Relaxed surfaces of Bi2SbSe4 (C2/m)

Miller indices refer to the conventional cell with roughly a = 15.6 Å, b = 4.1 Å, c = 7.5 Å, beta = 114.2°. A slab's termination, or an adsorbate's site, needn't be the most stable one. Unless it was free, the lattice is the bulk crystal's, which may come from another functional.

A (40-1) slab with Se2 beyond the crystal's formula (12 Bi, 6 Sb and 26 Se atoms), relaxed in r2SCAN+rVV10:
44
Lattice="4.0177 0 0 0 27.4076 0 0 0 29.3663" pbc="T T F"
Se 0 22.363 7.194
Bi 2.009 24.168 7.945
Se 2.009 13.547 8.428
Se 0 26.505 8.925
Se 2.009 19.433 9.013
Bi 0 21.2 9.812
Sb 0 13.246 10.079
Se 2.009 23.496 10.54
Sb 2.009 26.327 10.813
Se 0 16.026 10.858
Se 2.009 1.849 11.275
Bi 2.009 17.937 11.596
Bi 0 3.769 12.092
Se 2.009 5.916 12.704
Se 0 20.141 12.652
Se 2.009 13.204 12.774
Se 0 26.296 13.068
Bi 0 15.102 13.685
Bi 2.009 0.9 14.07
Se 2.009 17.156 14.406
Se 0 2.967 14.679
Sb 0 6.327 14.683
Se 0 9.686 14.687
Sb 2.009 20.031 14.683
Se 2.009 22.906 14.96
Bi 2.009 11.754 15.296
Bi 0 24.96 15.681
Se 0 13.766 16.299
Se 2.009 26.858 16.593
Se 2.009 6.738 16.662
Se 0 19.92 16.714
Bi 0 8.885 17.274
Bi 2.009 22.125 17.771
Se 2.009 10.805 18.091
Se 0 24.036 18.509
Sb 2.009 13.734 18.553
Se 2.009 16.566 18.826
Sb 0 26.816 19.287
Bi 0 18.862 19.554
Se 0 13.557 20.441
Se 2.009 20.629 20.353
Se 2.009 26.515 20.938
Bi 2.009 15.893 21.421
Se 0 17.699 22.172

A (40-1) slab with Bi2Se4 beyond the crystal's formula (8 Bi, 3 Sb and 16 Se atoms), relaxed in r2SCAN+rVV10:
27
Lattice="4.0177 0 0 2.0088 13.7038 0 0 0 29.3663" pbc="T T F"
Se 2.009 8.522 7.314
Bi 4.018 10.385 7.978
Se 2.009 12.688 8.809
Se 4.018 5.661 9.164
Bi 2.009 7.425 9.935
Se 4.018 9.858 10.622
Sb 4.018 12.609 10.744
Se 2.009 2.146 11.037
Bi 4.018 4.016 11.717
Se 2.009 6.19 12.695
Se 2.009 12.776 12.911
Bi 2.009 1.261 13.907
Se 4.018 3.207 14.548
Sb 4.018 6.327 14.683
Se 4.018 9.447 14.818
Bi 2.009 11.393 15.46
Se 4.018 13.581 16.455
Se 2.009 6.463 16.671
Bi 4.018 8.638 17.649
Se 2.009 10.508 18.33
Sb 4.018 0.045 18.622
Se 4.018 2.796 18.744
Bi 2.009 5.229 19.431
Se 4.018 6.993 20.202
Se 4.018 13.67 20.558
Bi 4.018 2.269 21.388
Se 2.009 4.132 22.052

A (40-1) slab (12 Bi, 6 Sb and 24 Se atoms), relaxed in r2SCAN+rVV10 with the first 11 atoms held:
42
Lattice="4.0177 0 0 2.0088 13.7038 0 0 0 37.1957" pbc="T T F"
Bi 4.018 6.089 15.675
Se 2.009 8.32 16.686
Se 4.018 1.157 16.877
Bi 2.009 3.387 17.888
Se 4.018 5.322 18.504
Sb 4.018 8.427 18.692
Se 4.018 11.531 18.88
Bi 2.009 13.466 19.495
Se 2.009 1.993 20.507
Se 2.009 8.534 20.698
Bi 4.018 10.764 21.709
Se 4.018 3.477 7.464
Sb 2.009 13.638 7.956
Bi 2.009 5.334 8.152
Se 4.018 12.083 8.8
Se 4.018 7.677 9.001
Bi 4.018 2.136 9.951
Se 2.009 4.792 10.76
Sb 2.009 7.434 10.898
Se 2.009 10.607 11.354
Bi 4.018 12.512 11.829
Se 4.018 0.99 12.827
Se 4.018 7.666 13.188
Bi 2.009 9.761 14.084
Se 4.018 11.807 14.625
Sb 2.009 1.075 14.821
Se 2.009 4.151 15.045
Se 2.009 12.697 22.331
Sb 4.018 2.142 22.472
Se 4.018 5.212 22.669
Bi 2.009 7.156 23.347
Se 4.018 9.343 24.279
Se 2.009 2.277 24.495
Bi 4.018 4.386 25.486
Se 2.009 6.307 26.14
Sb 2.009 9.517 26.456
Se 2.009 12.281 26.571
Bi 2.009 1.003 27.253
Se 4.018 2.766 28.04
Se 4.018 9.451 28.39
Bi 2.009 11.753 29.214
Se 4.018 13.618 29.873

A (201) slab (24 Bi, 12 Sb and 48 Se atoms), relaxed in r2SCAN+rVV10:
84
Lattice="8.0353 0 0 2.0088 12.6183 0 0 0 37.7078" pbc="T T F"
Se 3.958 1.131 7.422
Se 8.079 1.122 7.424
Se 2.057 7.895 7.489
Se 6.001 7.902 7.466
Bi 2.443 10.902 7.717
Bi 5.585 10.929 7.706
Sb 4.047 6.426 8.447
Sb 8.017 6.463 8.448
Bi 6.022 1.29 9.318
Bi 1.998 1.525 9.42
Se 2.007 4.324 9.54
Se 6.062 4.346 9.599
Se 4.022 10.989 9.917
Se 8.031 11.149 10.111
Se 4.032 7.3 11.303
Se 8.051 7.312 11.299
Se 3.994 1.457 11.766
Se 8.049 1.457 11.771
Bi 4.063 4.406 11.765
Bi 8.031 4.407 11.783
Sb 8.017 12.14 12.503
Sb 3.996 12.382 12.819
Bi 2.027 7.511 13.34
Bi 6.046 7.506 13.357
Se 2.003 10.501 13.674
Se 6.03 10.486 13.674
Se 2.03 4.71 13.919
Se 6.04 4.677 13.872
Se 2.008 0.752 15.578
Se 6.019 0.786 15.69
Se 4.026 7.547 15.887
Se 8.041 7.529 15.874
Bi 8.028 10.546 16.03
Bi 4.015 10.487 16.145
Sb 2.005 5.743 16.675
Sb 6.039 5.784 16.729
Bi 4.008 0.996 17.657
Bi 8.042 0.988 17.654
Se 4.023 3.949 17.731
Se 8.045 3.952 17.662
Se 2.001 10.725 18.119
Se 6.03 10.717 18.129
Se 2.017 6.854 19.589
Se 6.022 6.861 19.579
Se 1.999 1.008 20.045
Se 6.021 1.011 19.978
Bi 2.002 3.972 20.054
Bi 6.036 3.964 20.051
Sb 2.012 11.836 21.033
Sb 6.014 11.794 20.979
Bi 8.038 7.092 21.562
Bi 4.025 7.033 21.678
Se 4.011 10.049 21.834
Se 8.027 10.032 21.821
Se 4.025 4.174 22.018
Se 8.035 4.209 22.131
Se 4.004 0.283 23.835
Se 8.015 0.25 23.789
Se 2.015 7.077 24.034
Se 6.022 7.092 24.034
Bi 1.992 10.068 24.368
Bi 6.006 10.073 24.351
Sb 8.056 5.196 24.889
Sb 4.034 5.439 25.204
Bi 2.014 0.553 25.925
Bi 5.982 0.553 25.942
Se 1.995 3.503 25.937
Se 6.05 3.503 25.942
Se 4.002 10.267 26.41
Se 8.021 10.278 26.404
Se 4.022 6.429 27.597
Se 8.031 6.59 27.791
Se 3.982 0.614 28.109
Se 8.037 0.636 28.168
Bi 8.046 3.435 28.288
Bi 4.022 3.671 28.39
Sb 4.037 11.116 29.26
Sb 8.007 11.152 29.26
Bi 6.469 6.65 30.002
Bi 1.575 6.677 29.99
Se 1.961 9.684 30.219
Se 6.053 9.676 30.241
Se 1.966 3.838 30.284
Se 6.086 3.829 30.286

A (11-3) slab (12 Bi, 6 Sb and 24 Se atoms), relaxed in r2SCAN+rVV10 with the first 16 atoms held:
42
Lattice="7.9704 0 0 -2.1031 12.8638 0 0 0 26.3118" pbc="T T F"
Se 2.449 11.648 10.875
Sb 2.025 6.605 11.333
Se 1.602 1.563 11.791
Se 4.468 7.916 11.951
Bi -0.163 11.621 12.207
Bi 5.226 4.892 12.511
Se 0.595 8.597 12.767
Se 5.564 2.086 12.927
Sb 3.038 9.908 13.385
Se 2.614 4.865 13.843
Se 5.481 11.219 14.003
Bi 2.953 2.06 14.258
Bi 6.238 8.194 14.563
Se 1.607 11.899 14.819
Se 6.577 5.389 14.978
Sb 6.153 0.346 15.437
Sb 0.142 1.081 7.094
Se 5.718 7.295 7.535
Bi 5.147 4.734 7.585
Se 2.662 0.951 7.75
Sb -0.057 3.774 8.33
Bi 1.032 11.114 8.552
Se 1.567 7.96 9.094
Se 7.109 1.578 9.439
Se -1.36 10.946 9.728
Se 3.768 4.556 9.949
Bi -1.085 7.887 9.946
Bi 4.083 1.632 10.467
Se -0.417 5.282 10.887
Se 3.612 8.246 15.872
Se 0.715 1.837 16.172
Bi 3.741 5.405 16.432
Bi -0.826 11.675 16.712
Se 4.578 2.446 16.826
Se -0.524 8.845 17.086
Sb -0.683 4.535 17.559
Se 4.513 11.754 17.655
Se 1.532 5.614 18.196
Bi 4.998 8.725 18.209
Bi 2.36 2.03 18.364
Se 5.514 5.968 18.84
Se 0.529 12.324 18.965

A (111) slab (8 Bi, 4 Sb and 16 Se atoms), relaxed in r2SCAN+rVV10 with the first 12 atoms held:
28
Lattice="7.9704 0 0 1.8169 8.2139 0 0 0 26.0287" pbc="T T F"
Se 4.515 2.862 11.727
Se 5.356 6.812 11.812
Bi 2.745 5.483 11.895
Bi 2.188 1.084 12.204
Se 9.364 7.969 12.287
Se 8.388 3.706 12.373
Sb 5.945 4.378 13.656
Se 3.502 5.051 14.94
Se 2.526 0.788 15.025
Bi 1.732 7.672 15.108
Bi 1.175 3.273 15.418
Se 6.534 1.944 15.5
Se 5.577 0.277 7.48
Se 6.522 3.973 7.623
Sb 4.081 6.935 7.918
Bi 3.704 2.549 8.005
Se 2.455 5.242 9.041
Se 1.683 0.93 9.183
Bi 6.663 6.33 9.213
Sb 6.186 2.08 9.426
Se 7.474 5.864 15.818
Sb 4.809 6.769 17.227
Se 2.377 7.597 18.084
Bi 6.759 2.106 18.225
Se 1.346 3.21 18.204
Bi 8.011 5.87 18.53
Se 5.424 4.524 18.782
Se 6.324 8.199 18.796

A (40-1) slab (24 Bi, 12 Sb and 48 Se atoms), relaxed in r2SCAN+rVV10 with the first 22 atoms held:
84
Lattice="4.0177 0 0 0 27.4076 0 0 0 37.3838" pbc="T T F"
Bi 0 6.089 15.675
Bi 2.009 19.793 15.675
Se 2.009 8.32 16.686
Se 0 22.024 16.686
Se 0 1.157 16.877
Se 2.009 14.861 16.877
Bi 2.009 3.387 17.888
Bi 0 17.091 17.888
Se 0 5.322 18.504
Se 2.009 19.026 18.504
Sb 0 8.427 18.692
Sb 2.009 22.131 18.692
Se 0 11.531 18.88
Se 2.009 25.235 18.88
Bi 2.009 13.466 19.495
Bi 0 27.17 19.495
Se 2.009 1.993 20.507
Se 0 15.697 20.507
Se 2.009 8.534 20.698
Se 0 22.238 20.698
Bi 0 10.764 21.709
Bi 2.009 24.468 21.709
Se 2.009 16.947 7.418
Se 0 3.496 7.573
Sb 0 0.029 8.042
Bi 0 18.796 8.105
Bi 2.009 5.369 8.219
Se 2.009 25.832 8.804
Se 0 7.718 9.009
Se 2.009 21.098 8.984
Se 0 14.057 9.297
Bi 2.009 15.842 10.044
Bi 0 2.18 10.084
Se 0 18.218 10.741
Se 2.009 4.89 10.838
Sb 2.009 7.531 10.917
Sb 0 20.979 10.911
Se 2.009 10.762 11.304
Se 0 24.099 11.283
Bi 2.009 26.035 11.833
Bi 0 12.628 11.939
Se 0 0.751 12.82
Se 2.009 14.811 12.883
Se 2.009 21.156 13.092
Se 0 7.713 13.204
Bi 0 23.326 14.048
Bi 2.009 9.825 14.079
Se 2.009 25.302 14.631
Sb 2.009 0.984 14.843
Se 0 11.807 14.767
Sb 0 14.795 14.902
Se 2.009 4.153 15.045
Se 0 17.851 15.061
Se 2.009 12.706 22.323
Se 0 26.404 22.339
Sb 0 2.166 22.541
Sb 2.009 15.763 22.482
Se 2.009 18.751 22.616
Se 0 5.255 22.753
Bi 2.009 7.231 23.336
Bi 0 20.732 23.305
Se 2.009 22.844 24.18
Se 0 9.402 24.292
Se 0 15.746 24.5
Se 2.009 2.398 24.564
Bi 2.009 17.929 25.444
Bi 0 4.523 25.55
Se 2.009 6.459 26.101
Se 0 19.795 26.08
Sb 2.009 9.579 26.472
Sb 0 23.026 26.467
Se 0 25.667 26.545
Se 2.009 12.34 26.643
Bi 2.009 0.97 27.3
Bi 0 14.715 27.34
Se 2.009 16.501 28.087
Se 0 9.459 28.4
Se 2.009 22.839 28.375
Se 0 4.725 28.579
Bi 0 25.188 29.164
Sb 2.009 3.121 29.342
Bi 2.009 11.761 29.278
Se 2.009 27.061 29.811
Se 0 13.61 29.966

A (021) slab (12 Bi, 6 Sb and 24 Se atoms), relaxed in r2SCAN+rVV10 with the first 16 atoms held:
42
Lattice="8.547 0 0 0.0969 12.7769 0 0 0 25.8222" pbc="T T F"
Se 1.916 12.281 10.887
Se 0.142 8.481 11.082
Bi 8.086 5.631 11.407
Se 8.119 2.706 11.901
Sb 2.906 7.347 11.948
Se 6.238 11.988 11.995
Bi 6.272 9.063 12.489
Se 5.669 6.212 12.813
Se 3.895 2.412 13.009
Bi 3.389 12.339 13.334
Se 3.422 9.414 13.827
Sb 6.658 1.278 13.874
Se 1.444 5.919 13.922
Bi 1.478 2.993 14.415
Se 0.875 0.143 14.74
Se 7.745 9.12 14.935
Bi 8.314 4.374 7.132
Se 1.223 8.202 7.334
Sb 2.269 5.925 7.647
Se 0.678 2.026 8.063
Se 7.099 11.279 8.198
Bi 7.336 8.462 8.672
Se 6.711 5.442 8.978
Se 5.07 1.601 9.083
Bi 4.694 11.559 9.606
Sb 7.558 0.751 9.826
Se 4.584 8.661 10.105
Se 2.303 5.289 10.179
Bi 2.564 2.153 10.486
Bi 7 6.472 15.337
Se 7.26 3.335 15.643
Se 5.076 12.74 15.717
Sb 2.006 7.873 15.996
Bi 4.966 9.842 16.216
Se 4.494 7.023 16.739
Se 2.852 3.182 16.844
Bi 2.228 0.162 17.15
Se 2.561 10.122 17.625
Se 0.339 6.598 17.759
Sb 7.295 2.699 18.175
Se 8.341 0.422 18.488
Bi 1.25 4.251 18.69

A (110) slab (8 Bi, 4 Sb and 16 Se atoms), relaxed in r2SCAN+rVV10 with the first 12 atoms held:
28
Lattice="7.3911 0 0 -3.0512 7.3632 0 0 0 29.4392" pbc="T T F"
Se 2.56 0.603 11.577
Bi 0.441 2.551 12.13
Se 5.285 4.014 12.544
Se 6.446 0.061 13.511
Bi 3.899 1.524 13.926
Se 1.78 3.472 14.479
Sb 4.34 5.171 14.96
Se -0.491 6.87 15.442
Bi 0.441 1.455 15.995
Se 5.285 2.918 16.41
Se 3.395 6.328 17.377
Bi 3.899 0.428 17.791
Sb 0.241 2.086 7.477
Se 2.721 1.528 7.656
Bi 0.461 4.955 8.242
Se 5.193 5.039 8.656
Se 6.477 1.214 9.647
Bi 3.889 2.604 9.914
Se 1.764 4.597 10.602
Sb 4.558 6.173 11.054
Se 1.8 2.436 18.354
Sb 3.941 4.129 18.982
Se -0.464 5.872 19.423
Bi 0.222 0.294 20.097
Se 5.032 1.673 20.397
Se 3.327 5.361 21.157
Bi 0.571 7.069 21.658
Se 1.454 1.151 22.319

A (11-3) slab (24 Bi, 12 Sb and 48 Se atoms), relaxed in r2SCAN+rVV10 with the first 30 atoms held:
84
Lattice="13.0346 0 0 2.572 15.7318 0 0 0 26.7699" pbc="T T F"
Sb 7.478 4.802 11.333
Sb 8.764 12.667 11.333
Se 2.57 6.033 11.791
Se 3.856 13.899 11.791
Se 8.377 2.179 11.951
Se 9.663 10.045 11.951
Bi 12.781 6.152 12.207
Bi 14.067 14.017 12.207
Bi 5.271 1.919 12.511
Bi 6.557 9.785 12.511
Se 9.674 5.892 12.767
Se 10.96 13.758 12.767
Se 2.447 2.038 12.927
Se 3.733 9.904 12.927
Sb 10.574 3.269 13.385
Sb 11.86 11.135 13.385
Se 5.666 4.501 13.843
Se 6.952 12.367 13.843
Se 11.473 0.647 14.003
Se 12.759 8.513 14.003
Bi 2.842 4.619 14.258
Bi 4.128 12.485 14.258
Bi 8.367 0.387 14.563
Bi 9.653 8.253 14.563
Se 12.77 4.36 14.819
Se 14.056 12.226 14.819
Se 5.543 0.506 14.978
Se 6.829 8.372 14.978
Sb 0.635 1.737 15.437
Sb 1.921 9.603 15.437
Sb 3.549 15.475 7.15
Se 7.483 1.005 7.474
Bi 5.057 2.019 7.511
Se 9.078 9.12 7.836
Se 3.044 13.008 7.775
Se 1.821 5.105 7.905
Sb 6.247 15.195 8.329
Bi 6.451 9.237 8.379
Se 2.994 9.055 8.538
Bi 13.355 12.978 8.525
Bi 12.027 5.057 8.588
Se 8.968 5.018 9.134
Sb 3.617 6.683 9.052
Se 10.124 12.921 9.067
Se 1.666 0.593 9.524
Se 12.345 7.479 9.723
Se 13.548 15.344 9.736
Se 5.117 3.429 9.843
Bi 10.47 15.531 9.899
Se 6.389 11.45 9.96
Bi 9.464 7.66 10.059
Bi 2.202 3.467 10.378
Bi 3.469 11.327 10.47
Se 6.434 7.549 10.574
Se 13.599 11.473 10.833
Se 12.334 3.578 10.869
Se 7.815 15.282 10.901
Se 8.834 2.931 15.937
Se 10.099 10.826 15.901
Se 4.156 14.854 15.869
Se 2.965 6.856 16.195
Bi 5.93 3.078 16.3
Bi 7.197 10.937 16.392
Bi 12.97 6.745 16.711
Se 3.01 2.955 16.81
Se 4.282 10.975 16.927
Bi 14.536 14.605 16.871
Se 10.088 6.925 17.047
Se 11.457 14.792 17.034
Se 7.733 13.812 17.246
Se 13.465 9.387 17.636
Se 12.309 1.483 17.703
Sb 5.782 7.722 17.718
Bi 9.079 1.427 18.245
Se 6.405 5.349 18.232
Bi 10.407 9.348 18.182
Bi 2.948 5.168 18.391
Sb 5.724 14.942 18.441
Se 13.356 5.284 18.934
Se 7.578 9.3 18.865
Se 6.355 1.396 18.995
Bi 4.342 12.385 19.259
Se 14.95 13.4 19.295
Sb 8.422 14.661 19.62

A (30-1) slab (10 Bi, 5 Sb and 20 Se atoms), relaxed in r2SCAN+rVV10 with the first 14 atoms held:
35
Lattice="4.0177 0 0 0 21.4241 0 0 0 27.4163" pbc="T T F"
Se 0 19.491 11.997
Se 0 8.632 12.118
Bi 2.009 10.646 12.378
Sb 0 5.544 12.486
Bi 2.009 0.442 12.594
Se 0 2.456 12.855
Se 0 13.021 12.976
Se 2.009 6.007 14.441
Se 2.009 16.572 14.562
Bi 0 18.586 14.822
Sb 2.009 13.484 14.93
Bi 0 8.382 15.038
Se 2.009 10.396 15.299
Se 2.009 20.961 15.42
Se 0 14.526 7.238
Bi 2.009 16.493 7.521
Se 0 18.919 7.882
Sb 0 11.225 8.368
Se 2.009 9.839 9.479
Se 2.009 0.917 9.72
Sb 2.009 19.084 9.818
Bi 0 13.727 9.954
Bi 0 2.864 10.118
Se 2.009 16.469 10.184
Se 2.009 5.124 10.557
Se 0 14.051 16.896
Se 0 2.798 17.142
Bi 2.009 5.322 17.341
Bi 2.009 16.245 17.308
Sb 0 0.065 17.533
Se 0 18.266 17.693
Se 0 7.188 17.822
Se 2.009 0.33 19.441
Bi 0 2.779 19.842
Se 2.009 4.711 20.156

A (101) slab (16 Bi, 8 Sb and 32 Se atoms), relaxed in r2SCAN+rVV10 with the first 14 atoms held:
56
Lattice="8.0353 0 0 0 19.5653 0 0 0 25.1641" pbc="T T F"
Se 2.009 7.032 12.044
Se 6.026 7.032 12.044
Se 2.009 16.942 12.186
Se 6.026 16.942 12.186
Bi 2.009 0.304 12.324
Bi 6.026 0.304 12.324
Sb 0 5.097 12.582
Sb 4.018 5.097 12.582
Bi 2.009 9.89 12.84
Bi 6.026 9.89 12.84
Se 2.009 12.818 12.978
Se 6.026 12.818 12.978
Se 2.009 3.162 13.12
Se 6.026 3.162 13.12
Bi 2.464 5.058 7.283
Bi 5.571 5.058 7.283
Sb 0 19.286 7.555
Se 2.041 7.671 7.763
Se 5.995 7.671 7.763
Se 1.865 17.563 7.823
Se 6.171 17.563 7.823
Se 0 14.215 9.235
Se 4.018 4.346 9.324
Se 4.018 14.272 9.316
Bi 0 7.36 9.797
Bi 4.018 7.679 9.848
Se 0 4.529 10.041
Sb 2.021 12.676 10.007
Sb 6.014 12.676 10.007
Bi 4.018 17.341 10.046
Se 0 0.481 10.143
Bi 0 16.992 10.096
Se 4.018 0.558 10.348
Se 4.018 10.283 10.525
Se 0 10.245 10.756
Se 4.018 19.515 14.408
Se 0 19.477 14.639
Se 0 9.637 14.816
Se 4.018 9.714 15.021
Se 4.018 5.666 15.123
Bi 0 12.419 15.118
Bi 4.018 12.768 15.068
Sb 1.997 17.084 15.157
Sb 6.039 17.084 15.157
Bi 0 2.515 15.316
Bi 4.018 2.835 15.367
Se 0 5.849 15.841
Se 0 15.488 15.848
Se 4.018 15.545 15.93
Se 2.153 12.197 17.341
Se 5.882 12.197 17.341
Se 1.977 2.524 17.402
Se 6.058 2.524 17.402
Sb 4.018 10.474 17.609
Bi 1.553 5.137 17.881
Bi 6.482 5.137 17.881
